Relaxed surfaces of PdRh2Te6Cs (P-31m)

Miller indices refer to the conventional cell with roughly a = 6.9 Å, c = 14.1 Å. A slab's termination, or an adsorbate's site, needn't be the most stable one. Unless it was free, the lattice is the bulk crystal's, which may come from another functional.

A (0001) slab with OH added as an adsorbate (2 Cs, 1 H, 1 O, 2 Pd, 4 Rh and 12 Te atoms), relaxed in r2SCAN with the first 10 atoms held:
22
Lattice="6.9762 0 0 -3.4881 6.0416 0 0 0 30.4885" pbc="T T F"
Cs 3.488 2.014 7.272
Te -1.119 2.031 9.97
Te 2.288 4.057 9.97
Te -1.17 5.995 9.97
Pd 0 0 11.349
Rh 3.488 2.014 11.274
Rh 0 4.028 11.337
Te 4.585 0.016 12.647
Te 1.21 2.063 12.647
Te 4.67 3.962 12.647
Te 2.132 3.693 15.207
Te 5.724 1.907 15.341
Te -1.18 5.871 15.327
Pd 3.408 5.861 16.523
Rh 3.385 1.889 16.646
Rh -0.016 3.873 16.696
Te 4.554 3.902 17.934
Te 1.149 5.949 17.932
Te 1.168 1.949 18.115
H 2.724 3.23 19.738
O 1.867 2.841 19.977
Cs -0.318 4.431 20.834

A (0001) slab with O2H added as an adsorbate (2 Cs, 1 H, 2 O, 2 Pd, 4 Rh and 12 Te atoms), relaxed in r2SCAN with the first 10 atoms held:
23
Lattice="6.9762 0 0 -3.4881 6.0416 0 0 0 30.4885" pbc="T T F"
Cs 3.488 2.014 7.272
Te -1.119 2.031 9.97
Te 2.288 4.057 9.97
Te -1.17 5.995 9.97
Pd 0 0 11.349
Rh 3.488 2.014 11.274
Rh 0 4.028 11.337
Te 4.585 0.016 12.647
Te 1.21 2.063 12.647
Te 4.67 3.962 12.647
Te 2.171 3.754 15.226
Te 5.738 1.941 15.329
Te -1.157 5.913 15.327
Pd 3.43 5.9 16.54
Rh 3.41 1.93 16.662
Rh -0.014 3.912 16.693
Te 1.165 5.973 17.915
Te 1.146 1.95 18.031
Te 4.584 3.926 17.966
H 3.499 2.562 20.012
O 1.641 2.904 20.035
O 2.797 2.247 20.616
Cs -0.364 4.902 20.929

A (0001) slab with O2H added as an adsorbate (2 Cs, 1 H, 2 O, 2 Pd, 4 Rh and 12 Te atoms), relaxed in r2SCAN with the first 10 atoms held:
23
Lattice="6.9762 0 0 -3.4881 6.0416 0 0 0 30.4885" pbc="T T F"
Cs 3.488 2.014 7.272
Te -1.119 2.031 9.97
Te 2.288 4.057 9.97
Te -1.17 5.995 9.97
Pd 0 0 11.349
Rh 3.488 2.014 11.274
Rh 0 4.028 11.337
Te 4.585 0.016 12.647
Te 1.21 2.063 12.647
Te 4.67 3.962 12.647
Te 5.772 2.058 15.296
Te 2.255 3.954 15.313
Te -1.098 6.008 15.323
Pd 3.489 6.03 16.617
Rh 3.47 2.019 16.677
Rh -0.028 3.974 16.728
Te 4.621 0.017 17.818
Te 1.17 1.961 18.01
Te 4.603 4.01 18.008
H 3.175 5.535 19.903
O 4.963 0.4 20.054
O 2.475 5.515 20.582
Cs -0.019 3.964 20.872

A (0001) slab (2 Cs, 2 Pd, 4 Rh and 12 Te atoms), relaxed in r2SCAN with the first 10 atoms held:
20
Lattice="6.9762 0 0 -3.4881 6.0416 0 0 0 30.4885" pbc="T T F"
Cs 3.488 2.014 7.272
Te -1.119 2.031 9.97
Te 2.288 4.057 9.97
Te -1.17 5.995 9.97
Pd 0 0 11.349
Rh 3.488 2.014 11.274
Rh 0 4.028 11.337
Te 4.585 0.016 12.647
Te 1.21 2.063 12.647
Te 4.67 3.962 12.647
Te -1.195 2.073 15.338
Te 2.262 3.973 15.339
Te -1.113 6.018 15.339
Rh 3.475 2.007 16.646
Pd 3.475 6.034 16.639
Rh -0.014 4.021 16.714
Te 4.644 0.041 18.012
Te 1.188 1.978 18.012
Te 4.593 4.003 18.016
Cs -0.007 4.02 20.713
